Relaxed structures from a DFT study of IrI3 adsorbed on Ir(111)

They can include metastable forms and reference structures, such as a clean host or a free molecule. Learned potentials proposed many of the starting structures, and made any amorphous part.

A slab (I3Ir97), relaxed in rev-vdW-DF2 with the first 64 atoms held:
100
Lattice="10.9144 0 0 -5.4572 9.4522 0 0 0 27.5" pbc="T T F"
Ir 1.364 0.788 6
Ir 4.093 0.788 6
Ir 6.822 0.788 6
Ir 9.55 0.788 6
Ir 0 3.151 6
Ir 2.729 3.151 6
Ir 5.457 3.151 6
Ir 8.186 3.151 6
Ir -1.364 5.514 6
Ir 1.364 5.514 6
Ir 4.093 5.514 6
Ir 6.822 5.514 6
Ir -2.729 7.877 6
Ir 0 7.877 6
Ir 2.729 7.877 6
Ir 5.457 7.877 6
Ir 0 0 8.228
Ir 2.729 0 8.228
Ir 5.457 0 8.228
Ir 8.186 0 8.228
Ir -1.364 2.363 8.228
Ir 1.364 2.363 8.228
Ir 4.093 2.363 8.228
Ir 6.822 2.363 8.228
Ir -2.729 4.726 8.228
Ir 0 4.726 8.228
Ir 2.729 4.726 8.228
Ir 5.457 4.726 8.228
Ir -4.093 7.089 8.228
Ir -1.364 7.089 8.228
Ir 1.364 7.089 8.228
Ir 4.093 7.089 8.228
Ir 0 1.575 10.456
Ir 2.729 1.575 10.456
Ir 5.457 1.575 10.456
Ir 8.186 1.575 10.456
Ir -1.364 3.938 10.456
Ir 1.364 3.938 10.456
Ir 4.093 3.938 10.456
Ir 6.822 3.938 10.456
Ir -2.729 6.301 10.456
Ir 0 6.301 10.456
Ir 2.729 6.301 10.456
Ir 5.457 6.301 10.456
Ir -4.093 8.665 10.456
Ir -1.364 8.665 10.456
Ir 1.364 8.665 10.456
Ir 4.093 8.665 10.456
Ir 1.364 0.788 12.684
Ir 4.093 0.788 12.684
Ir 6.822 0.788 12.684
Ir 9.55 0.788 12.684
Ir 0 3.151 12.684
Ir 2.729 3.151 12.684
Ir 5.457 3.151 12.684
Ir 8.186 3.151 12.684
Ir -1.364 5.514 12.684
Ir 1.364 5.514 12.684
Ir 4.093 5.514 12.684
Ir 6.822 5.514 12.684
Ir -2.729 7.877 12.684
Ir 0 7.877 12.684
Ir 2.729 7.877 12.684
Ir 5.457 7.877 12.684
Ir 2.734 0.009 14.918
Ir -1.353 2.365 14.895
Ir 1.382 2.364 14.913
Ir 4.086 2.361 14.909
Ir 6.822 2.362 14.898
Ir -2.726 4.727 14.895
Ir 0.008 4.737 14.909
Ir 2.733 4.724 14.892
Ir 5.455 4.732 14.908
Ir -1.352 7.082 14.923
Ir 1.359 7.076 14.909
Ir 4.101 7.073 14.913
Ir 6.816 7.08 14.918
Ir -5.451 9.448 14.892
Ir 0 9.449 14.895
Ir 2.732 9.441 14.895
Ir -0.01 1.567 17.077
Ir 5.486 1.565 17.076
Ir 8.199 1.567 17.078
Ir -1.37 3.919 17.075
Ir 1.313 3.902 17.087
Ir 4.171 3.893 17.092
Ir 6.845 3.919 17.076
Ir -2.721 6.294 17.079
Ir 2.735 6.364 17.088
Ir -4.091 8.663 17.074
Ir -1.354 8.661 17.08
Ir 1.378 8.679 17.075
Ir 4.095 8.677 17.077
Ir 2.739 1.541 17.172
Ir -0.015 6.31 17.169
Ir 5.492 6.309 17.172
Ir 2.751 4.711 19.067
I 2.709 2.129 19.807
I 0.5 6.012 19.803
I 4.971 6.032 19.806

A slab (I3Ir97), relaxed in rev-vdW-DF2 with the first 64 atoms held:
100
Lattice="10.9144 0 0 -5.4572 9.4522 0 0 0 27.5" pbc="T T F"
Ir 1.364 0.788 6
Ir 4.093 0.788 6
Ir 6.822 0.788 6
Ir 9.55 0.788 6
Ir 0 3.151 6
Ir 2.729 3.151 6
Ir 5.457 3.151 6
Ir 8.186 3.151 6
Ir -1.364 5.514 6
Ir 1.364 5.514 6
Ir 4.093 5.514 6
Ir 6.822 5.514 6
Ir -2.729 7.877 6
Ir 0 7.877 6
Ir 2.729 7.877 6
Ir 5.457 7.877 6
Ir 0 0 8.228
Ir 2.729 0 8.228
Ir 5.457 0 8.228
Ir 8.186 0 8.228
Ir -1.364 2.363 8.228
Ir 1.364 2.363 8.228
Ir 4.093 2.363 8.228
Ir 6.822 2.363 8.228
Ir -2.729 4.726 8.228
Ir 0 4.726 8.228
Ir 2.729 4.726 8.228
Ir 5.457 4.726 8.228
Ir -4.093 7.089 8.228
Ir -1.364 7.089 8.228
Ir 1.364 7.089 8.228
Ir 4.093 7.089 8.228
Ir 0 1.575 10.456
Ir 2.729 1.575 10.456
Ir 5.457 1.575 10.456
Ir 8.186 1.575 10.456
Ir -1.364 3.938 10.456
Ir 1.364 3.938 10.456
Ir 4.093 3.938 10.456
Ir 6.822 3.938 10.456
Ir -2.729 6.301 10.456
Ir 0 6.301 10.456
Ir 2.729 6.301 10.456
Ir 5.457 6.301 10.456
Ir -4.093 8.665 10.456
Ir -1.364 8.665 10.456
Ir 1.364 8.665 10.456
Ir 4.093 8.665 10.456
Ir 1.364 0.788 12.684
Ir 4.093 0.788 12.684
Ir 6.822 0.788 12.684
Ir 9.55 0.788 12.684
Ir 0 3.151 12.684
Ir 2.729 3.151 12.684
Ir 5.457 3.151 12.684
Ir 8.186 3.151 12.684
Ir -1.364 5.514 12.684
Ir 1.364 5.514 12.684
Ir 4.093 5.514 12.684
Ir 6.822 5.514 12.684
Ir -2.729 7.877 12.684
Ir 0 7.877 12.684
Ir 2.729 7.877 12.684
Ir 5.457 7.877 12.684
Ir 1.368 2.361 14.88
Ir 4.095 2.361 14.913
Ir 6.824 2.358 14.882
Ir 9.554 2.35 14.899
Ir 0.013 4.729 14.899
Ir 2.744 4.719 14.92
Ir 5.452 4.716 14.919
Ir 8.184 4.727 14.898
Ir -4.087 7.099 14.919
Ir -1.358 7.09 14.882
Ir 1.371 7.1 14.92
Ir 4.099 7.086 14.889
Ir -5.443 9.442 14.92
Ir 0.005 9.449 14.908
Ir 2.722 9.441 14.919
Ir -2.726 9.451 14.913
Ir 0.001 1.587 17.074
Ir 2.716 1.583 17.084
Ir 5.484 1.575 17.079
Ir 8.203 1.588 17.075
Ir -1.354 3.932 17.081
Ir 1.355 3.932 17.074
Ir 6.855 3.931 17.073
Ir -2.706 6.277 17.073
Ir -0.003 6.28 17.075
Ir 2.744 6.296 17.08
Ir 5.462 6.299 17.077
Ir -1.35 8.641 17.079
Ir 4.105 8.653 17.08
Ir 4.104 3.957 17.171
Ir -4.103 8.646 17.171
Ir 1.398 8.645 17.171
Ir 4.115 0.775 19.191
I 4.139 3.346 19.782
I -3.558 8.924 19.781
I 0.888 8.942 19.792

A slab (I3Ir97), relaxed in rev-vdW-DF2 with the first 64 atoms held:
100
Lattice="10.9144 0 0 -5.4572 9.4522 0 0 0 27.5" pbc="T T F"
Ir 1.364 0.788 6
Ir 4.093 0.788 6
Ir 6.822 0.788 6
Ir 9.55 0.788 6
Ir 0 3.151 6
Ir 2.729 3.151 6
Ir 5.457 3.151 6
Ir 8.186 3.151 6
Ir -1.364 5.514 6
Ir 1.364 5.514 6
Ir 4.093 5.514 6
Ir 6.822 5.514 6
Ir -2.729 7.877 6
Ir 0 7.877 6
Ir 2.729 7.877 6
Ir 5.457 7.877 6
Ir 0 0 8.228
Ir 2.729 0 8.228
Ir 5.457 0 8.228
Ir 8.186 0 8.228
Ir -1.364 2.363 8.228
Ir 1.364 2.363 8.228
Ir 4.093 2.363 8.228
Ir 6.822 2.363 8.228
Ir -2.729 4.726 8.228
Ir 0 4.726 8.228
Ir 2.729 4.726 8.228
Ir 5.457 4.726 8.228
Ir -4.093 7.089 8.228
Ir -1.364 7.089 8.228
Ir 1.364 7.089 8.228
Ir 4.093 7.089 8.228
Ir 0 1.575 10.456
Ir 2.729 1.575 10.456
Ir 5.457 1.575 10.456
Ir 8.186 1.575 10.456
Ir -1.364 3.938 10.456
Ir 1.364 3.938 10.456
Ir 4.093 3.938 10.456
Ir 6.822 3.938 10.456
Ir -2.729 6.301 10.456
Ir 0 6.301 10.456
Ir 2.729 6.301 10.456
Ir 5.457 6.301 10.456
Ir -4.093 8.665 10.456
Ir -1.364 8.665 10.456
Ir 1.364 8.665 10.456
Ir 4.093 8.665 10.456
Ir 1.364 0.788 12.684
Ir 4.093 0.788 12.684
Ir 6.822 0.788 12.684
Ir 9.55 0.788 12.684
Ir 0 3.151 12.684
Ir 2.729 3.151 12.684
Ir 5.457 3.151 12.684
Ir 8.186 3.151 12.684
Ir -1.364 5.514 12.684
Ir 1.364 5.514 12.684
Ir 4.093 5.514 12.684
Ir 6.822 5.514 12.684
Ir -2.729 7.877 12.684
Ir 0 7.877 12.684
Ir 2.729 7.877 12.684
Ir 5.457 7.877 12.684
Ir 0.006 0 14.882
Ir 2.736 0.011 14.92
Ir 8.192 0.009 14.918
Ir -1.361 2.362 14.913
Ir 1.369 2.36 14.908
Ir 4.087 2.351 14.92
Ir 6.836 2.353 14.921
Ir -2.725 4.724 14.881
Ir 0.002 4.724 14.913
Ir 2.732 4.721 14.882
Ir 5.462 4.713 14.899
Ir -4.08 7.092 14.899
Ir -1.348 7.082 14.921
Ir 1.359 7.079 14.918
Ir 4.092 7.09 14.899
Ir 0.007 9.448 14.889
Ir 0.017 1.552 17.077
Ir 5.47 1.564 17.081
Ir -1.377 3.945 17.088
Ir 1.394 3.935 17.078
Ir 6.824 3.95 17.075
Ir 4.111 3.951 17.075
Ir -2.737 6.294 17.075
Ir 2.762 6.294 17.073
Ir 5.469 6.295 17.082
Ir -4.095 8.642 17.075
Ir 4.116 8.639 17.073
Ir -1.348 8.659 17.081
Ir 1.369 8.662 17.078
Ir 2.763 1.556 17.174
Ir 8.176 1.557 17.171
Ir 0.011 6.319 17.171
Ir 0.019 3.142 19.19
I 2.249 1.847 19.794
I 8.743 1.8 19.781
I 0.08 5.709 19.781

A slab (I3Ir97), relaxed in rev-vdW-DF2 with the first 64 atoms held:
100
Lattice="10.9144 0 0 -5.4572 9.4522 0 0 0 27.5" pbc="T T F"
Ir 1.364 0.788 6
Ir 4.093 0.788 6
Ir 6.822 0.788 6
Ir 9.55 0.788 6
Ir 0 3.151 6
Ir 2.729 3.151 6
Ir 5.457 3.151 6
Ir 8.186 3.151 6
Ir -1.364 5.514 6
Ir 1.364 5.514 6
Ir 4.093 5.514 6
Ir 6.822 5.514 6
Ir -2.729 7.877 6
Ir 0 7.877 6
Ir 2.729 7.877 6
Ir 5.457 7.877 6
Ir 0 0 8.228
Ir 2.729 0 8.228
Ir 5.457 0 8.228
Ir 8.186 0 8.228
Ir -1.364 2.363 8.228
Ir 1.364 2.363 8.228
Ir 4.093 2.363 8.228
Ir 6.822 2.363 8.228
Ir -2.729 4.726 8.228
Ir 0 4.726 8.228
Ir 2.729 4.726 8.228
Ir 5.457 4.726 8.228
Ir -4.093 7.089 8.228
Ir -1.364 7.089 8.228
Ir 1.364 7.089 8.228
Ir 4.093 7.089 8.228
Ir 0 1.575 10.456
Ir 2.729 1.575 10.456
Ir 5.457 1.575 10.456
Ir 8.186 1.575 10.456
Ir -1.364 3.938 10.456
Ir 1.364 3.938 10.456
Ir 4.093 3.938 10.456
Ir 6.822 3.938 10.456
Ir -2.729 6.301 10.456
Ir 0 6.301 10.456
Ir 2.729 6.301 10.456
Ir 5.457 6.301 10.456
Ir -4.093 8.665 10.456
Ir -1.364 8.665 10.456
Ir 1.364 8.665 10.456
Ir 4.093 8.665 10.456
Ir 1.364 0.788 12.684
Ir 4.093 0.788 12.684
Ir 6.822 0.788 12.684
Ir 9.55 0.788 12.684
Ir 0 3.151 12.684
Ir 2.729 3.151 12.684
Ir 5.457 3.151 12.684
Ir 8.186 3.151 12.684
Ir -1.364 5.514 12.684
Ir 1.364 5.514 12.684
Ir 4.093 5.514 12.684
Ir 6.822 5.514 12.684
Ir -2.729 7.877 12.684
Ir 0 7.877 12.684
Ir 2.729 7.877 12.684
Ir 5.457 7.877 12.684
Ir 0.001 0.001 14.896
Ir 2.74 0.003 14.894
Ir 5.479 0.004 14.915
Ir 8.191 0.005 14.9
Ir 1.37 2.364 14.895
Ir 4.108 2.368 14.918
Ir 6.825 2.359 14.887
Ir 9.546 2.365 14.934
Ir -2.716 4.717 14.907
Ir -0.008 4.717 14.917
Ir 2.743 4.717 14.913
Ir 5.459 4.715 14.913
Ir -4.088 7.083 14.897
Ir -1.358 7.088 14.892
Ir 1.371 7.097 14.911
Ir 4.096 7.09 14.897
Ir 6.832 3.972 17.047
Ir 5.407 1.547 17.13
Ir 0.039 1.558 17.075
Ir 2.723 1.555 17.082
Ir 8.232 1.563 17.112
Ir 1.368 3.931 17.08
Ir -2.722 6.316 17.075
Ir 0.006 6.308 17.071
Ir 2.73 6.293 17.072
Ir 5.476 6.314 17.077
Ir 1.364 8.623 17.129
Ir 4.141 8.636 17.085
Ir -4.074 8.662 17.08
Ir -1.374 8.658 17.079
Ir 4.069 3.947 17.153
Ir -1.327 3.95 17.174
Ir 6.718 2.583 19.154
I 7.676 0.125 19.5
I -1.942 3.988 19.814
I 4.62 3.972 19.801
